Relaxed structures: I4/m Ti5Se4(110) on Fm-3m MgSe(100)

5 cells of Ti5Se4(110) on 8 of MgSe(100), with [1-13] along [01-3]; the film is strained by +1.0% and −1.1% in the plane and +0.1% along its normal. The learned potential PET-MAD placed the film on the substrate, for up to three pairs of terminations. DFT then relaxed up to 6 Å on each side of the interface, with the rest of the substrate held and the rest of the film rigid, and the same atoms of each slab alone.

The interface (56 Mg, 96 Se and 50 Ti atoms), relaxed in r2SCAN+rVV10:
202
Lattice="3.8544 7.7089 0 -11.5633 7.7089 0 0 0 44.8" pbc="T T F"
Se -1.921 1.92 7.063
Se -5.775 5.774 7.063
Se -1.921 5.774 7.063
Se 1.934 5.774 7.063
Se -9.63 9.629 7.063
Se -5.775 9.629 7.063
Se -1.921 9.629 7.063
Se -5.775 13.483 7.063
Mg -3.849 3.851 7.277
Mg 0.005 3.851 7.277
Mg -11.558 7.705 7.277
Mg -7.704 7.705 7.277
Mg -3.849 7.705 7.277
Mg 0.005 7.705 7.277
Mg -7.704 11.559 7.277
Mg -3.849 11.559 7.277
Mg -1.926 1.928 9.8
Mg -5.781 5.783 9.8
Mg -1.926 5.783 9.8
Mg 1.928 5.783 9.8
Mg -9.635 9.637 9.8
Mg -5.781 9.637 9.8
Mg -1.926 9.637 9.8
Mg -5.781 13.492 9.8
Se -3.856 3.852 9.907
Se -0.002 3.852 9.907
Se -7.71 7.706 9.907
Se -3.856 7.706 9.907
Se -0.002 7.706 9.907
Se 3.853 7.706 9.907
Se -7.71 11.561 9.907
Se -3.856 11.561 9.907
Mg 0 0 12.595
Se -1.927 1.927 12.595
Mg -3.854 3.854 12.595
Mg 0 3.854 12.595
Se -5.782 5.782 12.595
Se -1.927 5.782 12.595
Se 1.927 5.782 12.595
Mg -7.709 7.709 12.595
Mg -3.854 7.709 12.595
Mg 0 7.709 12.595
Se -9.636 9.636 12.595
Se -5.782 9.636 12.595
Se -1.927 9.636 12.595
Mg -7.709 11.563 12.595
Mg -3.854 11.563 12.595
Se -5.782 13.491 12.595
Se 0 0 15.32
Mg -1.927 1.927 15.32
Se -3.854 3.854 15.32
Se 0 3.854 15.32
Mg -5.782 5.782 15.32
Mg -1.927 5.782 15.32
Mg 1.927 5.782 15.32
Se -7.709 7.709 15.32
Se -3.854 7.709 15.32
Se 0 7.709 15.32
Mg -9.636 9.636 15.32
Mg -5.782 9.636 15.32
Mg -1.927 9.636 15.32
Se -7.709 11.563 15.32
Se -3.854 11.563 15.32
Mg -5.782 13.491 15.32
Mg 0 0 18.046
Se -1.927 1.927 18.046
Mg -3.854 3.854 18.046
Mg 0 3.854 18.046
Se -5.782 5.782 18.046
Se -1.927 5.782 18.046
Se 1.927 5.782 18.046
Mg -7.709 7.709 18.046
Mg -3.854 7.709 18.046
Mg 0 7.709 18.046
Se -9.636 9.636 18.046
Se -5.782 9.636 18.046
Se -1.927 9.636 18.046
Mg -7.709 11.563 18.046
Mg -3.854 11.563 18.046
Se -5.782 13.491 18.046
Se -11.544 7.71 20.741
Se -3.844 7.705 20.732
Se -3.891 11.542 20.748
Mg -1.936 1.961 20.81
Se -3.813 3.866 20.787
Se -0.017 3.87 20.756
Mg -5.782 5.761 20.751
Mg -1.937 5.813 20.838
Mg 1.906 5.801 20.757
Se -7.738 7.694 20.792
Se 0.003 7.737 20.821
Mg -9.622 9.638 20.832
Mg -5.761 9.604 20.796
Mg -1.904 9.64 20.83
Se -7.678 11.541 20.811
Mg -5.78 13.448 20.799
Mg -11.539 7.693 23.317
Mg 0.074 3.917 23.386
Se -5.839 5.756 23.358
Se 1.898 5.841 23.386
Mg -3.833 7.699 23.388
Mg -3.797 11.545 23.41
Mg -3.923 3.863 23.517
Mg -7.674 7.684 23.462
Se -1.905 9.632 23.515
Mg -7.782 11.515 23.494
Mg 0.019 7.77 23.612
Se -9.623 9.574 23.559
Se -5.662 9.577 23.632
Se -1.793 2.072 23.665
Se -1.995 5.842 23.761
Se -5.832 13.375 23.821
Se -4.298 3.731 26.355
Ti -4.934 9.189 26.443
Ti -1.838 2.882 26.549
Ti -3.348 6.153 26.467
Se -5.837 6.822 26.474
Se 0.962 8.224 26.46
Se -7.419 10.014 26.471
Ti -6.443 12.419 26.547
Se -8.92 12.961 26.532
Ti 3.491 7.667 26.806
Se -2.543 8.484 27.126
Se -4.056 11.554 27.068
Se 0.552 2.318 27.2
Se -0.992 5.306 27.15
Se -9.466 7.013 27.224
Ti -5.814 4.902 28.173
Ti -7.339 8.042 28.191
Ti -0.462 9.546 28.179
Ti 1.093 6.373 28.255
Ti -8.916 11.076 28.274
Ti -3.029 4.386 28.614
Ti -4.532 7.495 28.642
Ti -6.054 10.568 28.641
Ti -1.502 1.3 28.681
Ti -7.612 13.631 28.722
Ti -1.772 6.911 29.046
Ti -3.301 10.043 29.045
Ti -0.214 3.861 29.124
Ti -10.226 8.519 29.147
Ti -4.809 13.084 29.051
Se -5.043 3.381 30.107
Se -6.568 6.467 30.099
Se 0.324 7.99 30.118
Se 1.904 4.907 30.196
Se -8.088 9.543 30.151
Ti -2.647 2.64 30.807
Ti -4.187 5.736 30.799
Ti 2.762 7.277 30.827
Ti -5.699 8.823 30.812
Ti -7.238 11.917 30.835
Se -0.147 1.977 30.907
Se -1.709 5.048 30.873
Se -3.211 8.139 30.873
Se -4.742 11.226 30.877
Se -6.271 14.314 30.908
Se -5.048 5.286 33.227
Se 1.89 6.828 33.227
Se -6.59 8.37 33.227
Se 0.348 9.912 33.227
Se -8.132 11.454 33.227
Ti -1.011 1.529 33.275
Ti -2.553 4.612 33.275
Ti -4.095 7.696 33.275
Ti -5.637 10.779 33.275
Ti -7.179 13.863 33.275
Se -0.137 3.893 34.006
Se -1.679 6.977 34.006
Se -10.158 8.519 34.006
Se -3.22 10.06 34.006
Se -4.762 13.144 34.006
Ti -4.944 3.413 35.02
Ti 1.994 4.955 35.02
Ti -6.486 6.497 35.02
Ti 0.452 8.039 35.02
Ti -8.028 9.581 35.02
Ti -2.17 2.873 35.437
Ti -3.712 5.957 35.437
Ti 3.226 7.499 35.437
Ti -5.254 9.04 35.437
Ti -6.795 12.124 35.437
Ti 0.626 2.347 35.944
Ti -0.916 5.43 35.944
Ti -9.396 6.972 35.944
Ti -2.458 8.514 35.944
Ti -4 11.598 35.944
Se -5.745 4.94 36.964
Se 1.193 6.482 36.964
Se -7.287 8.024 36.964
Se -0.349 9.565 36.964
Se -8.829 11.107 36.964
Ti -3.321 4.224 37.41
Ti -4.863 7.308 37.41
Ti 2.075 8.85 37.41
Ti -6.405 10.391 37.41
Ti -7.947 13.475 37.41
Se -0.87 3.524 37.713
Se -2.412 6.608 37.713
Se -10.892 8.149 37.713
Se -3.953 9.691 37.713
Se -5.495 12.775 37.713

The strained slab of I4/m Ti5Se4(110) alone (40 Se and 50 Ti atoms), relaxed in r2SCAN+rVV10:
90
Lattice="3.8544 7.7089 0 -11.5633 7.7089 0 0 0 25.6" pbc="T T F"
Se -4.298 3.731 7.14
Se -5.84 6.814 7.14
Se 1.098 8.356 7.14
Se -7.382 9.898 7.14
Se -8.923 12.981 7.14
Ti -1.849 3.027 7.437
Ti -3.391 6.111 7.437
Ti 3.547 7.653 7.437
Ti -4.933 9.195 7.437
Ti -6.475 12.278 7.437
Se 0.568 2.309 7.88
Se -0.974 5.392 7.88
Se -9.454 6.934 7.879
Se -2.515 8.476 7.88
Se -4.057 11.559 7.88
Ti -5.817 4.901 8.915
Ti 1.121 6.442 8.915
Ti -7.359 7.984 8.914
Ti -0.421 9.526 8.915
Ti -8.901 11.068 8.915
Ti -1.454 1.302 9.407
Ti -2.995 4.385 9.407
Ti -4.537 7.469 9.407
Ti -6.079 10.552 9.407
Ti -7.621 13.636 9.407
Ti -0.192 3.859 9.82
Ti -1.734 6.942 9.82
Ti -10.214 8.484 9.82
Ti -3.275 10.026 9.82
Ti -4.817 13.11 9.82
Se -5.026 3.371 10.844
Se 1.913 4.913 10.844
Se -6.567 6.455 10.844
Se 0.371 7.996 10.844
Se -8.109 9.538 10.844
Se -0.123 1.968 11.623
Ti -2.626 2.646 11.55
Se -1.665 5.051 11.623
Ti -4.168 5.73 11.55
Ti 2.77 7.271 11.55
Se -3.207 8.135 11.623
Ti -5.71 8.813 11.55
Se -4.749 11.219 11.623
Ti -7.251 11.896 11.55
Se -6.291 14.302 11.623
Se -5.08 5.262 13.95
Se 1.858 6.804 13.95
Se -6.622 8.346 13.95
Se 0.316 9.887 13.95
Se -8.163 11.429 13.95
Ti -1.043 1.504 13.999
Ti -2.585 4.588 13.999
Ti -4.127 7.672 13.999
Ti -5.669 10.755 13.999
Ti -7.21 13.839 13.999
Se -0.169 3.869 14.73
Se -1.71 6.952 14.73
Se -10.19 8.494 14.73
Se -3.252 10.036 14.73
Se -4.794 13.12 14.73
Ti -4.976 3.389 15.744
Ti 1.962 4.931 15.744
Ti -6.518 6.473 15.744
Ti 0.42 8.014 15.744
Ti -8.06 9.556 15.744
Ti -2.202 2.849 16.16
Ti -3.744 5.932 16.16
Ti 3.194 7.474 16.16
Ti -5.285 9.016 16.16
Ti -6.827 12.1 16.16
Ti 0.594 2.323 16.667
Ti -0.948 5.406 16.667
Ti -9.428 6.948 16.667
Ti -2.49 8.49 16.667
Ti -4.031 11.573 16.667
Se -5.777 4.916 17.688
Se 1.161 6.458 17.688
Se -7.319 7.999 17.688
Se -0.381 9.541 17.688
Se -8.86 11.083 17.688
Ti -3.353 4.2 18.133
Ti -4.895 7.284 18.133
Ti 2.043 8.825 18.133
Ti -6.437 10.367 18.133
Ti -7.979 13.451 18.133
Se -0.902 3.5 18.437
Se -2.443 6.583 18.437
Se -10.923 8.125 18.437
Se -3.985 9.667 18.437
Se -5.527 12.75 18.437
